Relaxed surfaces of AgCdInS3 (Cc)

Miller indices refer to the conventional cell with roughly a = 12.3 Å, b = 7.1 Å, c = 6.7 Å, beta = 90.1°. A slab's termination, or an adsorbate's site, needn't be the most stable one. Unless it was free, the lattice is the bulk crystal's, which may come from another functional.

A (010) slab (6 Ag, 6 Cd, 6 In and 18 S atoms), relaxed in r2SCAN+rVV10:
36
Lattice="6.6692 0 0 -0.0415 12.235 0 0 0 22.7674" pbc="T T F"
S 5.917 3.954 6.95
S 5.73 8.217 6.898
S 6.016 0.004 7.009
Cd 3.68 4.19 7.829
In 3.596 8.087 7.885
Ag 3.696 12.18 7.872
In 6.573 1.999 8.243
Ag 6.375 6.114 8.154
S 2.281 6.134 8.347
Cd 6.526 10.168 8.282
S 2.45 2.048 8.514
S 2.429 10.13 8.525
S 5.734 2.052 10.648
Ag 3.225 6.166 10.737
S 5.769 6.188 10.653
S 5.785 10.184 10.757
In 3.228 2.015 10.891
Cd 3.246 10.277 10.944
Cd 6.601 4.159 11.823
In 6.542 8.132 11.876
Ag 6.58 0.048 12.031
S 2.471 4.067 12.011
S 2.455 0.071 12.115
S 2.378 8.17 12.12
S 5.784 4.013 14.242
S 5.763 8.166 14.253
S 5.636 0.017 14.42
Cd 3.212 4.051 14.485
In 3.217 8.116 14.525
Ag 3.02 12.232 14.613
In 0.282 1.97 14.882
Ag 0.382 6.063 14.895
Cd 0.325 10.308 14.938
S 2.66 6.121 15.759
S 2.562 10.071 15.818
S 2.416 2.1 15.869

A (010) slab (10 Ag, 10 Cd, 10 In and 30 S atoms), relaxed in r2SCAN+rVV10 with the first 24 atoms held:
60
Lattice="6.6692 0 0 -0.0415 12.235 0 0 0 29.8446" pbc="T T F"
S 2.538 0.019 11.942
Ag 0.026 0.022 11.983
S 2.525 4.024 11.952
Cd 0.012 4.104 11.98
In 6.599 8.122 11.952
S 2.416 8.18 12.029
Ag 3.361 0.022 14.324
Cd 3.346 4.104 14.326
S 5.75 8.18 14.277
S 5.873 0.019 14.364
S 5.86 4.024 14.354
In 3.265 8.122 14.354
In 6.62 2.004 15.49
Ag 0.005 6.139 15.521
S 2.518 6.137 15.481
S 2.504 10.141 15.491
Cd -0.009 10.222 15.519
S 2.436 2.062 15.567
S 5.771 2.062 17.816
In 3.285 2.004 17.893
Ag 3.34 6.139 17.862
S 5.852 6.137 17.902
S 5.839 10.141 17.893
Cd 3.325 10.222 17.864
S 5.863 8.138 6.927
S 6.031 3.979 6.969
S 6.085 12.23 7.018
Cd 3.771 4.195 7.785
In 3.687 8.057 7.82
Ag 3.787 12.192 7.815
In 6.659 2.005 8.246
S 2.35 6.124 8.299
Ag 6.419 6.08 8.337
Cd 6.614 10.136 8.268
S 2.544 2.052 8.445
S 2.525 10.115 8.396
S 5.835 2.062 10.654
Ag 3.276 6.132 10.678
S 5.88 10.139 10.741
In 3.339 1.994 10.809
S 5.821 6.132 10.799
Cd 3.357 10.24 10.798
S 2.507 0.015 19.045
Cd 0.043 4.123 19.047
In -0.017 8.112 19.035
S 2.566 4.022 19.104
Ag 6.631 0.015 19.167
S 2.479 8.179 19.191
S 5.88 3.998 21.448
S 5.858 8.169 21.4
S 5.705 0.007 21.545
Ag 3.063 12.197 21.508
Cd 3.3 4.018 21.577
In 3.304 8.123 21.599
In 0.373 1.94 22.025
Ag 0.473 6.074 22.029
Cd 0.415 10.313 22.06
S 2.771 6.113 22.826
S 2.549 2.02 22.917
S 2.676 10.097 22.875
